Relaxed surfaces of Rh5Sc6 (I4/mmm)

Miller indices refer to the conventional cell with roughly a = 3.2 Å, c = 36.7 Å. A slab's termination, or an adsorbate's site, needn't be the most stable one. Unless it was free, the lattice is the bulk crystal's, which may come from another functional.

A (001) slab (Rh5Sc6, net moment 0.8 μB), relaxed in r2SCAN:
11
Lattice="3.2143 0 0 0 3.2143 0 0 0 30.949" pbc="T T F"
Sc 0 0 7.508
Rh 1.607 1.607 8.951
Sc 0 0 10.666
Rh 1.607 1.607 12.25
Sc 0 0 13.871
Rh 1.607 1.607 15.474
Sc 0 0 17.078
Rh 1.607 1.607 18.699
Sc 0 0 20.283
Rh 1.607 1.607 21.998
Sc 0 0 23.441

A (001) slab with OH added as an adsorbate (HORh20Sc24, net moment 2.1 μB), relaxed in r2SCAN with the first 24 atoms held:
46
Lattice="6.4287 0 0 0 6.4287 0 0 0 30.949" pbc="T T F"
Sc 0 0 6.255
Sc 3.214 0 6.255
Sc 0 3.214 6.255
Sc 3.214 3.214 6.255
Rh 1.607 1.607 7.698
Rh 4.822 1.607 7.698
Rh 1.607 4.822 7.698
Rh 4.822 4.822 7.698
Sc 0 0 9.415
Sc 3.214 0 9.415
Sc 0 3.214 9.415
Sc 3.214 3.214 9.415
Rh 1.607 1.607 10.998
Rh 4.822 1.607 10.998
Rh 1.607 4.822 10.998
Rh 4.822 4.822 10.998
Sc 0 0 12.621
Sc 3.214 0 12.621
Sc 0 3.214 12.621
Sc 3.214 3.214 12.621
Rh 1.607 1.607 14.224
Rh 4.822 1.607 14.224
Rh 1.607 4.822 14.224
Rh 4.822 4.822 14.224
Sc 3.216 0.001 15.841
Sc 6.427 0.001 15.841
Sc 3.215 3.215 15.827
Sc 6.428 3.215 15.827
Rh 4.821 1.602 17.447
Rh 1.607 4.832 17.444
Rh 1.607 1.599 17.452
Rh 4.821 4.829 17.453
Sc 0.01 3.216 19.014
Sc 3.205 3.216 19.014
Sc 0.001 0.001 19.085
Sc 3.212 0.001 19.086
Rh 4.822 1.618 20.704
Rh 1.607 4.844 20.746
Rh 4.821 4.81 20.715
Rh 1.607 1.585 20.768
Sc 0.023 3.224 22.109
Sc 3.188 3.223 22.108
Sc 3.313 0.009 22.336
Sc 6.326 0.009 22.336
O 4.819 0.133 23.82
H 4.82 6.015 24.611

A (001) slab with OH added as an adsorbate (HORh20Sc24, net moment 2.5 μB), relaxed in r2SCAN with the first 24 atoms held:
46
Lattice="6.4287 0 0 0 6.4287 0 0 0 30.949" pbc="T T F"
Sc 0 0 6.255
Sc 3.214 0 6.255
Sc 0 3.214 6.255
Sc 3.214 3.214 6.255
Rh 1.607 1.607 7.698
Rh 4.822 1.607 7.698
Rh 1.607 4.822 7.698
Rh 4.822 4.822 7.698
Sc 0 0 9.415
Sc 3.214 0 9.415
Sc 0 3.214 9.415
Sc 3.214 3.214 9.415
Rh 1.607 1.607 10.998
Rh 4.822 1.607 10.998
Rh 1.607 4.822 10.998
Rh 4.822 4.822 10.998
Sc 0 0 12.621
Sc 3.214 0 12.621
Sc 0 3.214 12.621
Sc 3.214 3.214 12.621
Rh 1.607 1.607 14.224
Rh 4.822 1.607 14.224
Rh 1.607 4.822 14.224
Rh 4.822 4.822 14.224
Sc 0.001 0.001 15.848
Sc 3.217 0.001 15.84
Sc 0.001 3.217 15.84
Sc 3.216 3.216 15.826
Rh 1.602 1.602 17.436
Rh 4.831 4.831 17.431
Rh 4.833 1.606 17.455
Rh 1.606 4.833 17.455
Sc 3.196 3.196 19.006
Sc 0.005 0.005 19.115
Sc 3.226 0.006 19.067
Sc 0.006 3.226 19.067
Rh 4.74 4.74 20.56
Rh 1.645 1.645 20.656
Rh 4.887 1.632 20.814
Rh 1.632 4.887 20.814
Sc 3.045 3.045 22.165
Sc 0.288 0.288 22.339
Sc 6.228 3.631 22.31
Sc 3.631 6.228 22.31
O 5.421 5.421 23.551
H 5.512 5.512 24.508

A (001) slab with O2H added as an adsorbate (HO2Rh20Sc24, net moment 1.5 μB), relaxed in r2SCAN with the first 24 atoms held:
47
Lattice="6.4287 0 0 0 6.4287 0 0 0 30.949" pbc="T T F"
Sc 0 0 6.255
Sc 3.214 0 6.255
Sc 0 3.214 6.255
Sc 3.214 3.214 6.255
Rh 1.607 1.607 7.698
Rh 4.822 1.607 7.698
Rh 1.607 4.822 7.698
Rh 4.822 4.822 7.698
Sc 0 0 9.415
Sc 3.214 0 9.415
Sc 0 3.214 9.415
Sc 3.214 3.214 9.415
Rh 1.607 1.607 10.998
Rh 4.822 1.607 10.998
Rh 1.607 4.822 10.998
Rh 4.822 4.822 10.998
Sc 0 0 12.621
Sc 3.214 0 12.621
Sc 0 3.214 12.621
Sc 3.214 3.214 12.621
Rh 1.607 1.607 14.224
Rh 4.822 1.607 14.224
Rh 1.607 4.822 14.224
Rh 4.822 4.822 14.224
Sc 3.214 0.001 15.831
Sc 3.216 3.215 15.824
Sc 0.001 0.002 15.86
Sc 0.001 3.217 15.856
Rh 1.59 1.609 17.449
Rh 4.846 1.601 17.424
Rh 1.588 4.825 17.421
Rh 4.841 4.832 17.447
Sc 3.236 3.196 18.983
Sc 3.207 6.424 19.014
Sc 6.398 3.221 19.144
Sc 0.033 0.005 19.174
Rh 1.774 4.702 20.497
Rh 4.686 1.553 20.572
Rh 1.577 1.72 20.767
Rh 4.816 4.926 20.765
Sc 3.597 3.088 22.195
Sc 2.683 6.275 22.247
Sc 6.174 0.818 22.536
Sc 0.272 4.126 22.48
O 0.941 5.834 23.327
O 5.441 2.645 23.564
H 5.404 2.731 24.524
